Relaxed point defects in ZnAl2GeN4 (I-42m)

Each is one defect in a periodic cell, named by the atoms that it adds and removes. Nearby atoms may have rearranged, and its site needn't be the most stable one. Unless it was free, the lattice is the bulk crystal's, which may come from another functional.

Nb in place of one Ge atom (Al20Ge9N40NbZn10, charge +1), loosely relaxed in r2SCAN:
80
Lattice="-4.4616 0 8.7248 -8.9233 4.4616 0 -6.6925 -6.6925 -4.3624" pbc="T T T"
N -7.874 -5.514 -3.208
N -9.969 -3.419 -3.219
Al -11.154 -4.464 -2.19
Al -6.698 -4.42 -2.226
Al -13.343 -2.238 -2.233
Al -8.926 -2.229 -2.189
Al -11.149 0.001 -2.192
N -10.107 -5.651 -1.15
N -12.202 -3.277 -1.153
N -7.74 -3.279 -1.151
N -10.111 -1.189 -1.155
N -5.649 -1.187 -1.152
N -14.522 -1.14 -1.208
N -12.203 1.181 -1.16
N -7.739 1.182 -1.151
Zn -8.959 -4.428 -0.027
Nb -15.616 -2.233 -0.004
Ge -11.154 -2.228 -0.005
Ge -6.694 -2.228 -0.004
Zn -13.354 0.032 0.018
Zn -8.921 -0.013 -0.02
Zn -4.475 -0.012 -0.002
Ge -11.156 2.225 -0.015
Ge -6.693 2.219 -0.003
Zn -8.93 4.454 0.003
N -10.111 -3.275 1.147
N -5.65 -3.283 1.143
N -12.205 -1.188 1.144
N -7.74 -1.185 1.14
N -3.295 -1.2 1.126
N -10.113 1.163 1.118
N -5.645 1.18 1.144
N -7.739 3.274 1.143
N -14.522 -3.326 1.2
N -16.711 -1.139 1.201
Al -2.274 0 2.135
Al -8.918 2.185 2.13
Al -11.154 -4.461 2.185
Al -17.887 -2.24 2.226
Al -13.344 -2.225 2.223
Al -8.926 -2.221 2.179
Al -4.466 -2.231 2.179
Al -15.612 0.041 2.223
Al -11.152 0 2.175
Al -6.692 -0.007 2.174
N -9.985 -5.503 3.235
N -16.798 -3.419 3.215
N -12.323 -3.42 3.235
N -7.882 -3.391 3.227
N -14.429 -1.045 3.209
N -9.972 -1.039 3.211
N -5.508 -1.046 3.214
N -12.341 1.043 3.21
N -7.878 1.047 3.209
N -10.017 3.363 3.155
Zn -6.66 2.197 4.332
Ge -13.382 -4.466 4.367
Ge -8.922 -4.45 4.361
Zn -15.603 -2.237 4.352
Zn -11.146 -2.215 4.361
Zn -6.691 -2.217 4.368
Ge -13.384 0.002 4.366
Ge -8.921 -0.003 4.36
Ge -4.462 -0.005 4.361
Zn -11.184 2.193 4.384
N -9.963 -3.394 5.494
N -16.779 -1.043 5.481
N -12.338 -1.048 5.505
N -7.872 -1.039 5.509
N -9.967 1.045 5.51
N -5.504 1.047 5.509
N -14.431 1.051 5.503
N -12.334 3.414 5.509
Al -8.921 -2.222 6.537
Al -11.157 -0.006 6.542
Al -6.688 -0.002 6.546
Al -13.388 2.227 6.543
Al -8.928 2.187 6.586
N -5.642 -1.186 7.577
N -7.731 1.165 7.598

Nb in place of one Ge atom (Al20Ge9N40NbZn10, charge -1), loosely relaxed in r2SCAN:
80
Lattice="-4.4616 0 8.7248 -8.9233 4.4616 0 -6.6925 -6.6925 -4.3624" pbc="T T T"
N -7.886 -5.503 -3.247
N -9.965 -3.422 -3.227
Al -11.146 -4.469 -2.182
Al -6.725 -4.42 -2.224
Al -13.337 -2.273 -2.223
Al -8.928 -2.232 -2.186
Al -11.149 -0.008 -2.192
N -14.449 -1.069 -1.318
N -10.111 -1.192 -1.156
N -12.189 1.182 -1.158
N -7.74 1.156 -1.154
N -10.122 -5.649 -1.146
N -12.171 -3.29 -1.15
N -7.746 -3.259 -1.147
N -5.639 -1.194 -1.148
Nb -15.606 -2.237 -0.272
Zn -8.835 -4.553 0.017
Zn -13.471 -4.373 0.008
Ge -11.137 -2.252 0.002
Ge -6.689 -2.241 0.001
Zn -13.359 0.014 0.007
Zn -8.914 -0.035 -0.019
Zn -4.468 -0.013 -0.007
Ge -11.143 2.225 -0.005
Ge -6.694 2.194 -0.003
Zn -8.925 4.457 0
N -10.078 -3.296 1.134
N -12.196 -1.194 1.143
N -7.727 -1.193 1.15
N -3.298 -1.196 1.119
N -10.091 1.148 1.113
N -7.733 3.255 1.117
N -5.641 -3.292 1.152
N -5.642 1.162 1.155
N -14.573 -3.267 1.299
N -16.643 -1.2 1.299
Al -2.271 0.026 2.141
Al -11.146 -4.464 2.169
Al -17.833 -2.233 2.233
Al -13.38 -2.225 2.22
Al -8.914 -2.239 2.181
Al -4.453 -2.24 2.18
Al -15.61 -0.008 2.23
Al -11.145 -0.006 2.17
Al -6.675 -0.026 2.196
Al -8.882 2.178 2.152
N -10.082 3.293 3.051
N -9.987 -5.506 3.234
N -16.811 -3.448 3.248
N -12.305 -3.411 3.22
N -7.868 -3.391 3.24
N -5.488 -1.064 3.227
N -9.967 -1.046 3.208
N -12.322 1.044 3.212
N -7.858 1.008 3.218
N -14.395 -1.021 3.251
Ge -13.386 -4.454 4.33
Zn -15.598 -2.24 4.328
Ge -8.92 -4.46 4.361
Zn -11.147 -2.218 4.351
Zn -6.685 -2.224 4.374
Ge -13.363 0.015 4.378
Ge -8.915 -0.009 4.363
Ge -4.46 0.007 4.373
Zn -11.166 2.214 4.379
N -9.968 -3.386 5.487
N -16.768 -1.056 5.477
N -12.326 -1.05 5.512
N -7.87 -1.048 5.518
N -9.963 1.044 5.512
N -14.419 1.054 5.52
N -5.521 1.061 5.496
N -12.324 3.417 5.521
Al -8.917 -2.234 6.54
Al -11.144 -0.013 6.543
Al -6.686 0.006 6.539
Al -13.373 2.231 6.551
Al -8.919 2.23 6.58
N -5.641 -1.187 7.573
N -7.741 1.155 7.588

Nb in place of one Ge atom (Al20Ge9N40NbZn10, atomic moments summing to 0.9 μB), loosely relaxed in r2SCAN:
80
Lattice="-4.4616 0 8.7248 -8.9233 4.4616 0 -6.6925 -6.6925 -4.3624" pbc="T T T"
N -7.882 -5.508 -3.218
N -9.97 -3.417 -3.227
Al -11.151 -4.464 -2.192
Al -6.686 -4.424 -2.236
Al -13.344 -2.227 -2.244
Al -8.925 -2.234 -2.196
Al -11.149 0 -2.202
N -14.497 -1.117 -1.287
N -10.103 -5.648 -1.158
N -12.202 -3.279 -1.162
N -7.741 -3.281 -1.16
N -10.112 -1.193 -1.166
N -5.652 -1.189 -1.161
N -12.203 1.181 -1.173
N -7.737 1.177 -1.157
Zn -8.925 -4.46 -0.005
Nb -15.612 -2.232 -0.011
Ge -11.157 -2.231 -0.012
Ge -6.692 -2.237 -0.012
Zn -13.382 0.004 -0.019
Zn -8.92 -0.021 -0.031
Zn -4.477 -0.016 -0.01
Ge -11.157 2.221 -0.024
Ge -6.689 2.215 -0.008
Zn -8.931 4.454 0.013
N -10.108 -3.274 1.14
N -5.645 -3.283 1.137
N -12.204 -1.185 1.136
N -7.735 -1.186 1.134
N -3.304 -1.203 1.106
N -10.11 1.15 1.095
N -5.641 1.175 1.141
N -7.731 3.264 1.131
N -14.497 -3.347 1.263
N -16.728 -1.117 1.267
Al -2.268 -0.011 2.128
Al -8.927 2.188 2.122
Al -11.15 -4.459 2.185
Al -17.878 -2.228 2.227
Al -13.346 -2.23 2.217
Al -8.925 -2.22 2.173
Al -4.462 -2.233 2.17
Al -15.618 0.04 2.218
Al -11.155 0.004 2.162
Al -6.688 -0.006 2.173
N -10.038 3.34 3.08
N -9.995 -5.502 3.246
N -16.8 -3.428 3.216
N -12.31 -3.414 3.24
N -7.878 -3.372 3.234
N -14.417 -1.033 3.211
N -9.968 -1.028 3.201
N -5.502 -1.045 3.21
N -12.334 1.05 3.206
N -7.872 1.048 3.201
Zn -15.598 -2.236 4.332
Ge -13.379 -4.464 4.358
Ge -8.92 -4.444 4.355
Zn -11.142 -2.205 4.351
Zn -6.687 -2.21 4.369
Ge -13.377 0.01 4.36
Ge -8.92 0.01 4.353
Ge -4.452 0.001 4.358
Zn -11.156 2.23 4.355
Zn -6.682 2.225 4.354
N -9.962 -3.376 5.477
N -16.764 -1.041 5.458
N -12.338 -1.045 5.502
N -7.87 -1.029 5.506
N -9.969 1.049 5.504
N -5.499 1.048 5.505
N -14.425 1.055 5.502
N -12.331 3.417 5.51
Al -8.919 -2.22 6.528
Al -11.155 -0.003 6.533
Al -6.683 0.003 6.544
Al -13.38 2.23 6.539
Al -8.916 2.192 6.58
N -5.639 -1.186 7.571
N -7.731 1.155 7.603

Nb in place of one Ge atom (Al20Ge9N40NbZn10, charge +1), relaxed in HSE06:
80
Lattice="-4.4616 0 8.7248 -8.9233 4.4616 0 -6.6925 -6.6925 -4.3624" pbc="T T T"
N -7.88 -5.507 -3.211
N -9.966 -3.422 -3.221
Al -11.154 -4.464 -2.191
Al -6.698 -4.422 -2.224
Al -13.346 -2.239 -2.23
Al -8.926 -2.229 -2.189
Al -11.15 0 -2.191
N -12.197 -3.272 -1.151
N -7.734 -3.275 -1.15
N -14.536 -1.154 -1.198
N -10.116 -1.193 -1.153
N -5.653 -1.192 -1.151
N -12.199 1.184 -1.157
N -10.112 -5.655 -1.149
N -7.734 1.186 -1.15
Zn -8.955 -4.431 -0.029
Nb -15.616 -2.233 -0.004
Ge -11.152 -2.229 -0.005
Ge -6.694 -2.228 -0.005
Zn -13.354 0.031 0.018
Zn -8.922 -0.013 -0.018
Zn -4.473 -0.012 -0.004
Zn -0.01 -0.004 0.002
Ge -11.156 2.226 -0.014
Ge -6.693 2.219 -0.003
N -10.113 -3.274 1.143
N -5.654 -3.278 1.141
N -12.199 -1.194 1.143
N -7.735 -1.19 1.139
N -3.288 -1.202 1.126
N -10.117 1.169 1.119
N -5.649 1.185 1.142
N -7.735 3.27 1.141
N -14.536 -3.311 1.191
N -16.695 -1.155 1.192
Al -2.271 0.002 2.137
Al -8.918 2.187 2.132
Al -11.153 -4.461 2.185
Al -17.885 -2.239 2.225
Al -13.346 -2.224 2.221
Al -8.925 -2.223 2.178
Al -4.466 -2.231 2.179
Al -15.61 0.039 2.221
Al -11.152 0 2.176
Al -6.691 -0.007 2.175
N -9.979 -5.499 3.235
N -16.804 -3.423 3.217
N -12.329 -3.423 3.234
N -7.885 -3.399 3.227
N -14.425 -1.04 3.212
N -9.966 -1.036 3.212
N -5.503 -1.043 3.216
N -12.345 1.04 3.212
N -7.883 1.041 3.211
N -10.003 3.377 3.165
Zn -6.661 2.197 4.332
Ge -13.383 -4.463 4.365
Ge -8.922 -4.451 4.36
Zn -15.606 -2.235 4.353
Zn -11.145 -2.217 4.359
Zn -6.69 -2.219 4.37
Ge -13.384 0.002 4.366
Ge -8.922 -0.003 4.359
Ge -4.463 -0.004 4.361
Zn -11.186 2.197 4.385
N -9.959 -3.401 5.494
N -16.788 -1.039 5.483
N -12.342 -1.044 5.502
N -7.878 -1.035 5.507
N -14.426 1.046 5.503
N -9.963 1.042 5.507
N -5.5 1.043 5.507
N -12.34 3.421 5.509
Al -8.92 -2.223 6.538
Al -11.157 -0.006 6.542
Al -6.689 -0.002 6.545
Al -13.388 2.227 6.545
Al -8.93 2.189 6.584
N -5.648 -1.19 7.578
N -7.728 1.173 7.596

Nb in place of one Ge atom (Al20Ge9N40NbZn10, charge -1), relaxed in HSE06:
80
Lattice="-4.4616 0 8.7248 -8.9233 4.4616 0 -6.6925 -6.6925 -4.3624" pbc="T T T"
N -7.892 -5.498 -3.243
N -9.962 -3.427 -3.228
Al -11.146 -4.469 -2.179
Al -6.722 -4.42 -2.221
Al -13.334 -2.268 -2.223
Al -8.929 -2.233 -2.185
Al -11.146 -0.007 -2.193
N -14.466 -1.088 -1.31
N -10.115 -1.196 -1.153
N -12.186 1.185 -1.158
N -7.733 1.163 -1.151
N -10.127 -5.654 -1.143
N -12.168 -3.284 -1.148
N -7.742 -3.254 -1.145
N -5.645 -1.198 -1.147
Nb -15.607 -2.237 -0.263
Zn -8.835 -4.552 0.023
Zn -13.468 -4.375 0.014
Ge -11.138 -2.25 0.003
Ge -6.69 -2.239 0
Zn -13.36 0.009 0.003
Zn -8.915 -0.032 -0.019
Zn -4.466 -0.012 -0.009
Ge -11.145 2.224 -0.006
Ge -6.691 2.195 -0.001
Zn -8.925 4.459 0.003
N -10.089 -3.286 1.138
N -5.648 -3.289 1.145
N -12.195 -1.199 1.139
N -7.723 -1.195 1.147
N -3.294 -1.201 1.117
N -10.1 1.15 1.11
N -7.728 3.25 1.12
N -5.645 1.168 1.154
N -14.578 -3.263 1.287
N -16.64 -1.204 1.29
Al -2.272 0.023 2.145
Al -11.146 -4.464 2.172
Al -17.829 -2.229 2.227
Al -13.387 -2.232 2.213
Al -8.914 -2.238 2.18
Al -4.455 -2.241 2.178
Al -15.614 -0.013 2.223
Al -11.148 -0.009 2.169
Al -6.674 -0.023 2.196
Al -8.887 2.175 2.15
N -10.064 3.308 3.059
N -9.981 -5.502 3.239
N -16.816 -3.453 3.248
N -12.313 -3.416 3.224
N -7.873 -3.395 3.241
N -5.486 -1.061 3.228
N -14.392 -1.018 3.249
N -9.962 -1.041 3.21
N -12.327 1.04 3.213
N -7.864 1.005 3.22
Ge -13.387 -4.455 4.333
Zn -15.597 -2.24 4.324
Zn -11.145 -2.221 4.35
Ge -8.918 -4.46 4.362
Zn -6.684 -2.227 4.376
Ge -13.363 0.012 4.376
Ge -8.915 -0.009 4.364
Ge -4.461 0.006 4.374
Zn -11.163 2.217 4.377
N -9.962 -3.391 5.486
N -16.768 -1.051 5.473
N -12.331 -1.047 5.51
N -7.873 -1.042 5.516
N -14.411 1.05 5.518
N -9.957 1.041 5.509
N -5.509 1.05 5.501
N -12.327 3.423 5.518
Al -8.917 -2.233 6.54
Al -11.144 -0.012 6.541
Al -6.685 0.006 6.541
Al -13.372 2.233 6.55
Al -8.915 2.237 6.574
N -5.644 -1.192 7.578
N -7.736 1.162 7.59

Nb in place of one Ge atom (Al20Ge9N40NbZn10, atomic moments summing to 0.9 μB), relaxed in HSE06:
80
Lattice="-4.4616 0 8.7248 -8.9233 4.4616 0 -6.6925 -6.6925 -4.3624" pbc="T T T"
N -7.887 -5.501 -3.221
N -9.967 -3.421 -3.229
Al -11.151 -4.464 -2.191
Al -6.686 -4.427 -2.232
Al -13.347 -2.228 -2.241
Al -8.925 -2.234 -2.195
Al -11.148 -0.001 -2.202
N -14.513 -1.135 -1.277
N -10.108 -5.653 -1.155
N -12.197 -3.274 -1.159
N -7.735 -3.277 -1.156
N -10.115 -1.197 -1.163
N -5.655 -1.193 -1.159
N -12.198 1.183 -1.171
N -7.731 1.181 -1.156
Zn -8.924 -4.461 -0.003
Nb -15.615 -2.23 -0.012
Ge -11.155 -2.232 -0.011
Ge -6.691 -2.236 -0.011
Zn -13.382 0 -0.022
Zn -8.918 -0.02 -0.03
Zn -4.474 -0.015 -0.011
Ge -11.158 2.22 -0.025
Ge -6.689 2.216 -0.008
Zn -8.934 4.457 0.012
N -10.111 -3.271 1.139
N -5.65 -3.281 1.134
N -12.199 -1.191 1.134
N -7.73 -1.19 1.133
N -3.297 -1.206 1.106
N -10.114 1.155 1.095
N -5.644 1.18 1.139
N -7.728 3.261 1.128
N -14.516 -3.328 1.252
N -16.712 -1.134 1.258
Al -2.265 -0.01 2.13
Al -8.927 2.192 2.124
Al -11.151 -4.458 2.185
Al -17.876 -2.226 2.225
Al -13.35 -2.23 2.213
Al -8.923 -2.22 2.174
Al -4.462 -2.234 2.169
Al -15.618 0.036 2.217
Al -11.154 0.003 2.162
Al -6.687 -0.005 2.174
N -10.02 3.357 3.089
N -9.989 -5.497 3.246
N -16.806 -3.431 3.217
N -12.318 -3.418 3.239
N -7.881 -3.379 3.234
N -14.412 -1.029 3.214
N -9.964 -1.026 3.202
N -5.496 -1.042 3.212
N -12.338 1.045 3.207
N -7.878 1.044 3.204
Zn -15.6 -2.234 4.332
Ge -13.382 -4.462 4.358
Ge -8.92 -4.445 4.355
Zn -11.142 -2.209 4.351
Zn -6.686 -2.213 4.371
Ge -13.376 0.009 4.36
Ge -8.92 0.008 4.353
Ge -4.455 0.001 4.358
Zn -11.153 2.232 4.351
Zn -6.687 2.228 4.355
N -9.957 -3.384 5.479
N -16.771 -1.038 5.46
N -12.341 -1.042 5.5
N -7.875 -1.026 5.504
N -9.964 1.046 5.501
N -5.497 1.046 5.503
N -14.418 1.051 5.502
N -12.334 3.422 5.506
Al -8.919 -2.221 6.529
Al -11.154 -0.003 6.532
Al -6.685 0.003 6.543
Al -13.379 2.231 6.54
Al -8.917 2.197 6.577
N -5.645 -1.191 7.573
N -7.727 1.163 7.601
